Relaxed point defects in CdZnTe2 (I-42d)

Each is one defect in a periodic cell, named by the atoms that it adds and removes. Nearby atoms may have rearranged, and its site needn't be the most stable one. Unless it was free, the lattice is the bulk crystal's, which may come from another functional.

One Te vacancy (Cd12Te23Zn12, charge +2), relaxed in r2SCAN:
47
Lattice="3.1778 -9.5333 -6.2778 3.1778 9.5333 -6.2778 9.5333 -3.1778 6.2778" pbc="T T T"
Cd 6.374 -3.206 -9.483
Zn 9.878 -0.4 -9.009
Cd 5.973 3.529 -9.029
Te 4.728 -4.898 -7.878
Te 7.897 -1.487 -7.811
Te 4.757 1.377 -7.837
Zn 6.714 -5.956 -6.65
Cd 3.204 -3.109 -6.287
Cd 9.55 -3.214 -6.24
Zn 6.385 0.028 -6.235
Zn 12.7 -0.019 -6.239
Cd 9.527 3.162 -6.231
Zn 6.339 6.332 -6.244
Te 14.097 -4.799 -4.675
Te 4.921 -1.556 -4.714
Te 11.262 -1.577 -4.704
Te 7.813 1.582 -4.694
Te 4.931 4.728 -4.723
Te 7.787 -4.78 -4.641
Cd 9.605 -6.389 -3.164
Zn 12.663 -3.16 -3.159
Zn 6.328 -3.121 -3.159
Cd 3.157 0.033 -3.184
Zn 6.391 3.17 -3.153
Cd 9.539 0.002 -3.109
Te 11.094 -10.921 -1.603
Te 11.112 -4.608 -1.585
Te 1.638 -1.766 -1.608
Te 7.93 -1.744 -1.58
Te 4.797 1.713 -1.598
Te 11.149 1.754 -1.584
Te 7.947 4.617 -1.578
Te 7.983 -8.061 -1.537
Te 4.814 -4.583 -1.536
Cd 12.315 5.997 -0.4
Zn 9.51 -3.187 -0.035
Cd 6.409 0.015 0.006
Cd 12.689 -0.016 -0.006
Zn 9.529 3.157 -0.032
Te 10.966 -7.902 1.507
Te 4.599 -1.558 1.529
Te 10.953 -1.61 1.531
Te 8.095 -4.751 1.557
Te 8.136 1.573 1.556
Zn 9.52 -6.344 3.097
Cd 6.336 -3.181 3.097
Zn 9.564 -0.043 3.088

One Te vacancy (Cd12Te23Zn12, charge -3, atomic moments summing to 0.5 μB), loosely relaxed in r2SCAN:
47
Lattice="3.1778 -9.5333 -6.2778 3.1778 9.5333 -6.2778 9.5333 -3.1778 6.2778" pbc="T T T"
Cd 6.823 2.274 -9.726
Cd 6.307 -3.235 -9.247
Te 7.93 -1.345 -7.953
Te 4.727 1.404 -7.813
Te 4.833 -5.124 -7.677
Cd 9.464 -3.049 -6.348
Zn 6.311 -0.12 -6.305
Cd 3.186 3.185 -6.264
Cd 3.168 -3.34 -6.182
Zn 6.519 -6.714 -6.056
Cd 3.447 -9.029 -5.709
Te 7.828 1.551 -4.782
Te 14.169 -4.815 -4.679
Te 7.851 -4.714 -4.729
Te 4.886 -1.643 -4.654
Te 11.314 -1.592 -4.734
Te 4.918 4.801 -4.707
Zn 6.151 -8.233 -4.212
Cd 9.552 -0.024 -3.164
Zn 6.426 3.178 -3.236
Cd 9.48 -6.364 -3.08
Zn 6.32 -3.278 -3.091
Zn 12.721 -3.248 -3.123
Cd 3.136 -0.054 -3.064
Te 7.804 -8.147 -1.707
Te 4.632 -4.746 -1.695
Te 4.887 1.71 -1.678
Te 7.959 -1.789 -1.566
Te 11.1 1.754 -1.56
Te 7.931 4.657 -1.587
Te 11.103 -11.004 -1.514
Te 11.148 -4.687 -1.501
Te 1.458 -1.621 -1.43
Zn 9.533 -9.395 -0.061
Cd 6.377 -6.321 -0.11
Zn 3.212 -3.14 -0.096
Zn 9.535 -3.224 0.036
Cd 6.324 -0.075 0.021
Zn 9.505 3.204 0.036
Te 8.042 -4.755 1.606
Te 10.957 -1.592 1.596
Te 4.405 -1.436 1.555
Te 8.075 1.569 1.595
Te 11.022 -8.083 1.717
Cd 6.244 -3.014 3.08
Zn 9.61 -6.336 3.162
Zn 9.499 -0.024 3.224

One interstitial Te atom (Cd12Te25Zn12, charge -2), loosely relaxed in r2SCAN:
49
Lattice="3.1778 -9.5333 -6.2778 3.1778 9.5333 -6.2778 9.5333 -3.1778 6.2778" pbc="T T T"
Cd 6.34 -0.062 -12.471
Cd 6.236 -3.365 -9.839
Zn 9.494 -0.025 -9.344
Te 7.789 -1.566 -8.025
Te 4.837 -4.907 -7.855
Te 4.681 1.545 -7.855
Cd 9.428 -3.256 -6.477
Zn 6.115 -0.213 -6.497
Zn 6.377 -6.358 -6.246
Cd 3.589 3.087 -5.845
Cd 9.785 2.974 -5.717
Te 7.479 1.366 -4.968
Te 11.144 -1.619 -4.911
Te 4.942 -7.943 -4.676
Te 7.796 -4.751 -4.687
Te 4.861 -1.687 -4.684
Te 14.01 -4.355 -4.409
Te 5.432 4.703 -4.419
Cd 9.275 -0.204 -3.474
Zn 6.324 -3.241 -3.067
Zn 12.458 -2.863 -3.061
Cd 9.584 6.316 -3.068
Cd 3.275 -6.294 -3.047
Cd 9.46 -6.331 -3.031
Cd 3.209 -0.082 -3.021
Te 10.518 2.178 -3.031
Zn 6.661 2.921 -3.021
Te 7.901 -1.665 -1.578
Te 11.17 -10.97 -1.509
Te 7.899 -8.094 -1.483
Te 11.102 -4.544 -1.538
Te 1.658 -1.798 -1.476
Te 4.814 1.72 -1.506
Te 4.953 -4.732 -1.404
Te 8.046 4.538 -1.436
Cd 12.708 -6.392 -0.052
Zn 9.667 -2.898 -0.062
Zn 9.554 -9.519 0.011
Zn 3.332 -3.253 0.051
Cd 6.39 0.041 0.119
Te 11.828 2.284 0.057
Zn 9.54 3.374 0.392
Te 8.308 -4.392 1.494
Te 11.043 -7.969 1.573
Te 4.665 -1.569 1.661
Te 11.1 -1.561 1.693
Te 8.073 1.622 1.74
Zn 9.632 -6.235 3.013
Zn 9.578 -0.004 3.205

One interstitial Te atom (Cd12Te25Zn12, charge -1, atomic moments summing to 0.6 μB), loosely relaxed in r2SCAN:
49
Lattice="3.1778 -9.5333 -6.2778 3.1778 9.5333 -6.2778 9.5333 -3.1778 6.2778" pbc="T T T"
Cd 6.365 -0.058 -12.505
Cd 6.305 -3.274 -9.715
Zn 9.53 -0.017 -9.354
Te 4.84 -4.917 -7.883
Te 7.859 -1.509 -7.939
Te 4.728 1.554 -7.818
Cd 3.244 -3.174 -6.352
Cd 9.465 -3.242 -6.404
Zn 6.23 -0.103 -6.42
Zn 6.364 -6.352 -6.246
Cd 9.635 3.123 -5.953
Cd 3.45 3.01 -5.85
Te 11.24 -1.652 -4.857
Te 7.598 1.477 -4.856
Te 4.947 -7.958 -4.681
Te 7.79 -4.756 -4.681
Te 4.908 -1.624 -4.695
Te 5.289 4.712 -4.476
Te 14.074 -4.433 -4.431
Cd 9.382 -0.211 -3.43
Cd 3.269 -6.315 -3.081
Zn 6.348 -3.196 -3.1
Cd 9.572 6.299 -3.073
Cd 9.444 -6.329 -3.015
Zn 12.562 -2.933 -3.01
Cd 3.211 -0.088 -3.027
Zn 6.571 3.02 -2.981
Te 10.613 2.155 -2.842
Te 7.909 -1.656 -1.588
Te 11.154 -10.999 -1.519
Te 7.903 -8.099 -1.465
Te 4.886 -4.662 -1.473
Te 11.113 -4.563 -1.54
Te 1.629 -1.812 -1.519
Te 4.788 1.721 -1.507
Te 8.041 4.547 -1.421
Zn 9.605 -2.976 -0.087
Te 11.738 2.219 -0.064
Zn 9.568 -9.531 0.009
Zn 3.272 -3.228 0.045
Cd 6.362 0.025 0.099
Zn 9.469 3.337 0.456
Te 11.101 -7.969 1.505
Te 8.228 -4.502 1.455
Te 4.652 -1.599 1.651
Te 11.004 -1.641 1.708
Te 8.023 1.589 1.761
Zn 9.691 -6.261 2.901
Zn 9.552 -0.017 3.211

Cd in place of one Te atom (Cd13Te23Zn12, charge -2), relaxed in r2SCAN:
48
Lattice="3.1778 -9.5333 -6.2778 3.1778 9.5333 -6.2778 9.5333 -3.1778 6.2778" pbc="T T T"
Cd 6.166 0.648 -12.1
Cd 6.737 2.012 -9.551
Cd 6.364 -3.106 -9.521
Zn 9.107 0.551 -8.912
Te 4.779 -4.855 -7.948
Te 7.916 -1.521 -7.731
Te 4.676 1.313 -7.73
Zn 6.475 -6.373 -6.573
Cd 3.172 3.231 -6.267
Cd 9.603 -3.196 -6.194
Zn 6.287 -0.111 -6.183
Cd 5.592 -8.128 -5.06
Te 7.785 -4.794 -4.771
Te 14.078 -4.756 -4.774
Te 7.889 1.551 -4.815
Te 4.97 4.834 -4.8
Te 11.356 -1.599 -4.658
Te 4.849 -1.654 -4.622
Zn 6.49 3.218 -3.34
Cd 9.459 -6.41 -3.176
Zn 6.304 -3.303 -3.119
Zn 12.667 -3.311 -3.069
Cd 3.089 -0.022 -3.071
Cd 9.542 -0.034 -3.136
Te 4.93 1.778 -1.838
Te 11.028 -10.858 -1.668
Te 4.642 -4.778 -1.71
Te 7.956 4.681 -1.66
Te 7.902 -1.784 -1.588
Te 11.123 1.764 -1.605
Te 11.057 -4.717 -1.519
Te 8.042 -8.047 -1.365
Te 1.422 -1.575 -1.431
Zn 3.211 -3.103 -0.192
Cd 6.249 -0.016 -0.054
Zn 9.494 3.199 -0.069
Cd 6.383 -6.194 -0.032
Zn 9.495 -3.194 0.008
Zn 9.686 -9.429 0.149
Cd 12.664 -6.474 0.081
Te 10.948 -1.569 1.544
Te 4.365 -1.402 1.525
Te 8.04 1.595 1.476
Te 8.081 -4.7 1.65
Te 11.167 -8.08 1.829
Cd 6.217 -2.98 3.012
Zn 9.505 0.056 3.088
Zn 9.665 -6.324 3.155

Cd in place of one Te atom (Cd13Te23Zn12, charge -4), relaxed in r2SCAN:
48
Lattice="3.1778 -9.5333 -6.2778 3.1778 9.5333 -6.2778 9.5333 -3.1778 6.2778" pbc="T T T"
Cd 6.245 0.601 -11.963
Cd 6.373 -3.142 -9.525
Zn 9.067 0.517 -9.306
Te 4.714 -4.8 -7.948
Te 4.871 1.466 -7.932
Te 7.958 -1.511 -7.819
Zn 6.294 -0.064 -6.331
Cd 3.235 3.078 -6.326
Cd 9.594 -3.201 -6.246
Cd 5.838 -8.652 -5.64
Zn 5.514 -6.041 -5.642
Te 14.064 -4.795 -4.777
Te 7.876 1.532 -4.818
Te 4.948 4.749 -4.782
Te 7.819 -4.743 -4.718
Te 4.905 -1.601 -4.667
Te 11.37 -1.603 -4.707
Cd 4.086 -7.142 -3.702
Zn 6.399 3.077 -3.253
Cd 9.58 -0.024 -3.174
Cd 9.473 -6.361 -3.102
Zn 6.378 -3.231 -3.096
Zn 12.776 -3.217 -3.073
Cd 3.168 -0.033 -3.001
Te 4.719 -4.716 -1.69
Te 11.082 -10.965 -1.638
Te 7.945 -1.711 -1.561
Te 11.145 1.714 -1.576
Te 4.792 1.828 -1.627
Te 7.95 4.574 -1.632
Te 7.992 -8.137 -1.494
Te 11.103 -4.603 -1.536
Te 1.468 -1.706 -1.492
Cd 6.398 -6.281 -0.09
Zn 3.243 -3.179 -0.142
Zn 9.672 -9.439 0.045
Zn 9.533 -3.138 0.023
Cd 6.183 -0.044 -0.032
Zn 9.48 3.117 -0.024
Cd 12.637 -6.4 0.072
Te 7.99 1.558 1.523
Te 8.164 -4.802 1.555
Te 4.567 -1.684 1.599
Te 10.975 -1.574 1.604
Te 11.111 -8.059 1.727
Zn 9.678 -6.404 3.111
Cd 6.378 -3.206 3.064
Zn 9.47 0.047 3.131

Cd in place of one Te atom (Cd13Te23Zn12, charge -3, atomic moments summing to 0.5 μB), relaxed in r2SCAN:
48
Lattice="3.1778 -9.5333 -6.2778 3.1778 9.5333 -6.2778 9.5333 -3.1778 6.2778" pbc="T T T"
Cd 6.26 0.536 -12.086
Cd 6.803 2.223 -9.676
Cd 6.348 -3.096 -9.531
Zn 9.014 0.515 -8.99
Te 4.761 -4.83 -7.95
Te 4.692 1.375 -7.772
Te 7.879 -1.53 -7.714
Zn 6.362 -6.348 -6.452
Cd 9.611 -3.181 -6.19
Zn 6.255 -0.07 -6.214
Cd 5.623 -8.285 -5.113
Te 14.044 -4.757 -4.767
Te 7.871 1.572 -4.819
Te 4.953 4.834 -4.801
Te 7.795 -4.755 -4.749
Te 11.359 -1.569 -4.662
Te 4.839 -1.611 -4.62
Zn 6.451 3.21 -3.319
Cd 9.424 -6.411 -3.148
Zn 6.312 -3.258 -3.113
Zn 12.677 -3.268 -3.06
Cd 9.547 0.004 -3.149
Cd 3.094 0.007 -3.024
Te 4.895 1.823 -1.768
Te 4.665 -4.742 -1.713
Te 11.061 -10.914 -1.627
Te 7.917 -1.743 -1.591
Te 11.127 1.77 -1.59
Te 7.953 4.666 -1.649
Te 11.055 -4.69 -1.53
Te 8.005 -8.11 -1.408
Te 1.441 -1.618 -1.445
Zn 3.258 -3.11 -0.173
Cd 6.387 -6.223 -0.074
Zn 9.501 -3.171 0.001
Cd 6.22 -0.028 -0.041
Cd 12.694 0.017 0.02
Zn 9.472 3.182 -0.049
Zn 9.69 -9.423 0.115
Cd 12.666 -6.441 0.075
Te 8.008 1.587 1.497
Te 8.127 -4.758 1.602
Te 10.922 -1.564 1.581
Te 4.483 -1.533 1.554
Te 11.164 -8.068 1.791
Cd 6.317 -3.067 3.013
Zn 9.692 -6.35 3.143
Zn 9.464 0.058 3.123

Zn in place of one Te atom (Cd12Te23Zn13, charge -4), relaxed in r2SCAN:
48
Lattice="3.1778 -9.5333 -6.2778 3.1778 9.5333 -6.2778 9.5333 -3.1778 6.2778" pbc="T T T"
Cd 6.274 -3.081 -9.506
Te 4.695 -4.87 -7.997
Te 7.951 -1.508 -7.834
Te 4.717 1.419 -7.823
Zn 5.738 -6.918 -6.506
Zn 6.333 -0.054 -6.33
Cd 9.503 -3.204 -6.139
Cd 4.037 -8.893 -5.485
Te 14.187 -4.635 -4.855
Te 7.711 -4.863 -4.776
Te 7.833 1.571 -4.781
Te 4.914 -1.633 -4.715
Te 11.346 -1.574 -4.699
Te 4.909 4.802 -4.744
Zn 5.673 -7.256 -4.136
Cd 3.227 -6.753 -3.601
Zn 5.978 -9.536 -3.532
Cd 9.568 -0.002 -3.162
Zn 6.385 3.175 -3.221
Cd 9.395 -6.398 -3.113
Zn 6.359 -3.297 -3.143
Zn 12.735 -3.264 -3.142
Cd 3.137 -0.084 -3.118
Te 4.774 1.755 -1.701
Te 7.923 -8.24 -1.577
Te 4.688 -4.666 -1.621
Te 11.081 -4.657 -1.579
Te 7.929 -1.745 -1.603
Te 7.925 4.634 -1.586
Te 11.106 1.771 -1.55
Te 11.256 -11.046 -1.44
Te 1.5 -1.623 -1.434
Cd 6.404 -6.353 -0.136
Zn 3.223 -3.14 -0.093
Cd 6.231 -0.024 -0.053
Zn 9.64 -9.468 -0.04
Cd 12.685 -6.424 0.005
Zn 9.511 -3.187 -0.01
Cd 12.69 -0.02 0.021
Zn 9.505 3.23 0.062
Te 7.988 1.582 1.514
Te 8.073 -4.766 1.565
Te 4.639 -1.663 1.587
Te 10.909 -1.591 1.585
Te 10.945 -7.895 1.651
Zn 9.362 0.003 3.143
Zn 9.598 -6.261 3.202
Cd 6.434 -3.096 3.221

Zn in place of one Te atom (Cd12Te23Zn13, charge -3, atomic moments summing to 0.5 μB), relaxed in r2SCAN:
48
Lattice="3.1778 -9.5333 -6.2778 3.1778 9.5333 -6.2778 9.5333 -3.1778 6.2778" pbc="T T T"
Cd 6.424 2.597 -9.757
Cd 6.319 -3.04 -9.528
Te 4.734 -4.849 -8.015
Te 7.973 -1.472 -7.813
Te 4.688 1.38 -7.762
Zn 5.899 -6.814 -6.563
Zn 6.346 -0.051 -6.278
Cd 9.448 -3.248 -6.133
Cd 3.608 -8.581 -5.944
Te 14.225 -4.588 -4.858
Te 7.634 -4.941 -4.802
Te 7.835 1.575 -4.751
Te 4.909 -1.659 -4.716
Te 11.308 -1.611 -4.677
Te 4.927 4.808 -4.74
Zn 5.534 -7.717 -4.404
Cd 9.403 -6.389 -3.156
Zn 6.326 -3.337 -3.159
Zn 6.398 3.19 -3.212
Zn 6.361 -9.443 -3.088
Zn 12.734 -3.273 -3.131
Cd 3.14 -0.088 -3.14
Cd 9.557 -0.014 -3.128
Te 4.65 -4.724 -1.658
Te 4.8 1.732 -1.726
Te 11.102 -10.916 -1.584
Te 11.076 -4.675 -1.586
Te 7.903 -1.786 -1.615
Te 11.117 1.774 -1.552
Te 7.923 4.645 -1.571
Te 8.024 -8.137 -1.413
Te 1.497 -1.581 -1.412
Cd 6.354 -6.299 -0.072
Zn 3.206 -3.147 -0.108
Cd 6.26 -0.03 -0.052
Cd 12.675 -6.443 -0.002
Zn 9.511 -3.188 -0.023
Cd 12.685 0.006 0.045
Zn 9.554 3.264 0.045
Zn 9.647 -9.472 0.126
Te 8.01 1.626 1.476
Te 8.111 -4.778 1.581
Te 4.605 -1.625 1.58
Te 10.904 -1.589 1.579
Te 11.048 -7.941 1.748
Cd 6.372 -3.158 3.137
Zn 9.408 0.073 3.081
Zn 9.627 -6.277 3.227

One interstitial Zn atom (Cd24Te48Zn25, charge +2), relaxed in r2SCAN:
97
Lattice="-9.5333 -9.5333 -6.2778 9.5333 -9.5333 -6.2778 6.3555 -6.3555 12.5557" pbc="T T T"
Te 1.727 -17.442 -11.013
Cd -0.041 -15.891 -9.422
Te -4.759 -14.141 -7.855
Te 1.552 -14.118 -7.882
Te 1.606 -20.477 -7.833
Cd 3 -15.883 -6.268
Zn -6.324 -12.708 -6.3
Zn -0.044 -12.707 -6.294
Zn 6.357 -12.605 -6.265
Te 1.414 -11.109 -4.754
Te -1.4 -7.966 -4.75
Te 4.904 -20.673 -4.7
Te 1.389 -17.511 -4.676
Te -1.444 -14.299 -4.722
Te 4.916 -14.312 -4.71
Te -4.899 -11.108 -4.72
Te 7.812 -11.108 -4.691
Te 4.927 -7.949 -4.722
Zn -6.478 -9.609 -3.272
Cd -3.172 -6.353 -3.326
Zn 0.003 -9.537 -3.151
Cd 3.168 -19.082 -3.125
Zn -0.04 -15.88 -3.143
Cd -3.179 -12.726 -3.147
Cd 9.545 -12.703 -3.126
Zn 6.349 -9.517 -3.147
Cd 3.211 -6.355 -3.144
Zn 6.348 -15.885 -3.02
Cd 3.036 -12.604 -3.033
Te 4.766 -23.671 -1.575
Te -1.596 -17.321 -1.571
Te 1.581 -14.484 -1.571
Te 7.961 -14.44 -1.552
Te -1.577 -10.977 -1.591
Te 4.79 -10.979 -1.579
Te 1.621 -8.128 -1.6
Te 7.93 -8.102 -1.573
Te 4.749 -17.337 -1.549
Te -4.753 -8.058 -1.547
Te -1.598 -4.647 -1.542
Zn -3.172 -6.337 -0.129
Cd 0.015 -19.055 -0.03
Cd 6.345 -19.068 0.027
Zn -3.171 -15.88 -0.017
Zn 3.173 -15.893 0.024
Zn 9.533 -15.894 0.019
Cd -0.008 -12.727 0.001
Cd 6.352 -12.718 0.025
Zn -3.184 -9.651 -0.007
Zn 3.21 -9.533 -0.002
Zn 9.498 -9.535 -0.009
Cd 0.169 -6.37 0.016
Cd 6.348 -6.355 -0.007
Te 1.763 -11.136 1.531
Te 4.593 -20.657 1.563
Te 1.731 -17.482 1.566
Te 8.096 -17.476 1.565
Te -1.746 -14.308 1.563
Te 4.607 -14.304 1.566
Te 10.966 -14.301 1.563
Te 8.1 -11.126 1.564
Te -1.757 -7.93 1.563
Te 4.622 -7.949 1.563
Te 1.786 -4.728 1.593
Zn 3.169 -19.065 3.125
Zn 9.521 -19.053 3.13
Cd 0.007 -15.881 3.122
Cd 6.35 -15.89 3.129
Cd 12.709 -15.873 3.139
Zn -3.179 -12.735 3.126
Zn 3.192 -12.715 3.133
Zn 9.532 -12.712 3.128
Cd 6.366 -9.532 3.131
Zn 3.216 -6.359 3.129
Cd 0.13 -9.633 3.239
Te 4.755 -17.631 4.686
Te 11.117 -17.633 4.693
Te 7.947 -14.151 4.687
Te 1.586 -14.135 4.689
Te -1.618 -11.265 4.695
Te 4.772 -11.277 4.69
Te 11.115 -11.291 4.703
Te 1.598 -7.757 4.702
Te 4.771 -4.922 4.704
Cd 3.179 -15.88 6.233
Zn 0.003 -12.704 6.24
Zn 6.368 -12.71 6.233
Cd 3.192 -9.537 6.243
Cd 9.541 -15.869 6.261
Zn 12.706 -12.711 6.271
Cd 3.177 -3.199 6.267
Te 7.813 -11.153 7.819
Te 1.407 -11.089 7.812
Te 4.906 -7.937 7.832
Zn 6.507 -9.428 9.253
Te 7.941 -8.106 10.99
Cd 6.343 -6.348 12.529

Te in place of one Cd atom (Cd23Te49Zn24, charge +2), relaxed in r2SCAN:
96
Lattice="-9.5333 -9.5333 -6.2778 9.5333 -9.5333 -6.2778 6.3555 -6.3555 12.5557" pbc="T T T"
Te 1.83 -17.395 -10.922
Cd -0.072 -15.828 -9.354
Te -4.759 -14.141 -7.856
Te 1.592 -20.501 -7.83
Te 1.6 -14.141 -7.84
Zn 6.302 -12.782 -6.368
Cd 3.177 -15.89 -6.27
Zn -0.005 -12.713 -6.268
Cd -3.142 -9.532 -6.277
Cd 3.142 -9.536 -6.279
Cd -3.18 -15.881 -6.243
Zn -6.27 -12.769 -6.192
Te 4.917 -20.645 -4.716
Te 1.437 -17.475 -4.709
Te -1.422 -14.305 -4.705
Te 4.932 -14.29 -4.701
Te -4.885 -11.121 -4.7
Te 1.428 -11.128 -4.707
Te -1.414 -7.947 -4.705
Te 4.903 -7.947 -4.712
Te 7.704 -11.215 -4.641
Cd -3.173 -6.382 -3.166
Cd 3.184 -19.047 -3.137
Zn 0.014 -15.887 -3.134
Zn 6.364 -15.894 -3.144
Cd 9.61 -12.776 -3.079
Cd -3.142 -12.726 -3.116
Cd 3.164 -12.707 -3.141
Zn -6.299 -9.615 -3.086
Zn 0.01 -9.536 -3.136
Zn 6.305 -9.456 -3.084
Cd 3.16 -6.354 -3.119
Te 4.679 -23.581 -1.649
Te -1.576 -17.323 -1.577
Te 4.77 -17.309 -1.574
Te 1.596 -14.459 -1.571
Te 7.938 -14.457 -1.568
Te -1.577 -10.964 -1.568
Te 4.772 -10.973 -1.575
Te -4.768 -8.094 -1.572
Te 1.6 -8.11 -1.567
Te -1.579 -4.635 -1.582
Te 7.949 -8.1 -1.55
Cd 0.002 -19.057 -0.006
Cd 6.358 -19.038 -0.008
Zn -3.156 -15.889 -0.024
Zn 3.189 -15.876 -0.005
Zn 9.535 -15.892 -0.004
Cd 0.03 -12.698 -0.014
Cd 6.36 -12.709 0.011
Zn -3.157 -9.537 -0.011
Zn 3.189 -9.53 0.005
Zn 9.535 -9.54 0.03
Cd 0.007 -6.384 -0.001
Te 0.005 -0.004 -0.003
Te 4.61 -20.624 1.569
Te 1.756 -17.482 1.56
Te 8.098 -17.465 1.564
Te -1.737 -14.297 1.554
Te 4.616 -14.3 1.567
Te 10.957 -14.288 1.568
Te 1.76 -11.122 1.568
Te 8.103 -11.126 1.579
Te 4.621 -7.95 1.574
Te -1.751 -7.946 1.564
Te 1.759 -4.793 1.567
Zn 9.505 -19.064 3.118
Cd 12.654 -15.953 3.075
Cd 6.353 -15.883 3.138
Cd 0.066 -15.818 3.078
Zn 3.21 -12.696 3.122
Zn -3.103 -12.649 3.074
Cd 0.027 -9.513 3.111
Cd 6.363 -9.535 3.145
Zn 3.181 -19.034 3.156
Zn 9.52 -12.718 3.151
Zn 3.203 -6.374 3.155
Te 4.78 -17.634 4.711
Te 11.095 -17.637 4.702
Te 1.625 -14.141 4.706
Te 7.936 -14.139 4.715
Te -1.583 -11.252 4.696
Te 4.774 -11.274 4.714
Te 11.129 -11.277 4.696
Te 1.592 -7.784 4.71
Te 4.78 -4.924 4.707
Zn 0.066 -12.645 6.187
Zn 6.348 -12.71 6.278
Cd 3.172 -9.543 6.253
Cd 3.198 -3.201 6.282
Zn 12.648 -12.651 6.352
Te 7.799 -11.116 7.848
Te 4.927 -7.939 7.826
Te 1.428 -11.128 7.856
Zn 6.287 -9.575 9.36
Te 8.049 -8.189 10.917

One interstitial Cd atom (Cd25Te48Zn24, charge +2), relaxed in r2SCAN:
97
Lattice="-9.5333 -9.5333 -6.2778 9.5333 -9.5333 -6.2778 6.3555 -6.3555 12.5557" pbc="T T T"
Te 1.781 -17.499 -11.005
Cd -0.14 -16.079 -9.565
Te 1.534 -14.196 -7.919
Te 1.588 -20.496 -7.839
Te -4.773 -14.142 -7.832
Cd 3.177 -16.04 -6.29
Zn -0.119 -12.711 -6.288
Zn 6.472 -12.706 -6.3
Cd -3.199 -9.537 -6.268
Cd 3.181 -12.709 -6.142
Te 4.924 -20.664 -4.691
Te 1.413 -17.494 -4.68
Te -1.439 -14.308 -4.69
Te 4.973 -14.345 -4.68
Te -4.921 -11.127 -4.702
Te 1.387 -11.075 -4.675
Te 7.797 -11.112 -4.696
Te -1.427 -7.949 -4.721
Te 4.943 -7.925 -4.681
Cd 3.179 -19.089 -3.136
Zn -0.017 -15.901 -3.123
Cd -3.193 -12.71 -3.135
Cd 9.554 -12.706 -3.14
Zn -6.355 -9.56 -3.134
Zn 6.353 -9.543 -3.13
Cd -3.171 -6.354 -3.148
Cd 3.175 -6.332 -3.131
Zn 6.473 -16.041 -2.968
Zn -0.116 -9.379 -2.969
Cd 3.175 -12.717 -2.946
Te -1.587 -17.325 -1.559
Te -4.727 -8.131 -1.594
Te -1.561 -4.63 -1.588
Te 4.802 -23.649 -1.53
Te 4.742 -17.35 -1.535
Te 1.559 -14.489 -1.531
Te 7.958 -14.433 -1.549
Te -1.596 -10.982 -1.541
Te 4.784 -10.941 -1.528
Te 1.612 -8.073 -1.529
Te 7.915 -8.126 -1.524
Zn 3.167 -22.224 -0.004
Cd 6.371 -19.094 0.004
Zn -3.159 -15.881 -0.003
Zn 3.175 -15.901 0.038
Zn 9.559 -15.89 -0.006
Cd -6.341 -12.695 -0.01
Cd 0.004 -12.708 0.046
Cd 6.354 -12.717 0.039
Zn 9.538 -9.555 0.016
Zn -3.183 -9.549 0.036
Zn 3.177 -9.524 0.049
Cd 0.014 -6.328 0.045
Cd 6.33 -6.343 0.017
Zn 3.178 -3.181 0.016
Cd 0.021 -0.026 -0.014
Te 8.089 -17.458 1.547
Te 4.599 -20.64 1.579
Te 1.737 -17.486 1.58
Te -1.742 -14.306 1.582
Te 4.597 -14.296 1.577
Te 10.95 -14.273 1.563
Te 1.751 -11.123 1.588
Te 8.095 -11.115 1.582
Te -1.737 -7.944 1.575
Te 4.611 -7.934 1.592
Te 1.759 -4.758 1.592
Zn 9.531 -19.068 3.023
Cd 12.874 -15.709 2.983
Cd 0 -15.892 3.146
Cd 6.339 -15.888 3.122
Zn -3.149 -12.704 3.141
Zn 9.533 -12.683 3.145
Zn 3.147 -19.071 3.154
Zn 3.178 -12.711 3.157
Cd 0.024 -9.535 3.159
Cd 6.352 -9.527 3.151
Zn 3.187 -6.344 3.16
Te 11.175 -17.578 4.632
Te 4.744 -17.616 4.691
Te 1.594 -14.151 4.708
Te 7.908 -14.116 4.679
Te -1.576 -11.271 4.708
Te 4.768 -11.275 4.713
Te 11.116 -11.272 4.717
Te 1.597 -7.78 4.712
Te 4.775 -4.919 4.723
Cd 9.533 -15.734 6.264
Zn 0.007 -12.716 6.25
Zn 6.352 -12.685 6.285
Cd 3.18 -9.531 6.263
Cd 9.531 -9.532 6.285
Te 1.447 -11.14 7.827
Te 4.944 -7.965 7.836
Te 7.792 -11.122 7.85
Zn 6.391 -9.528 9.421
Te 7.96 -8.111 10.993
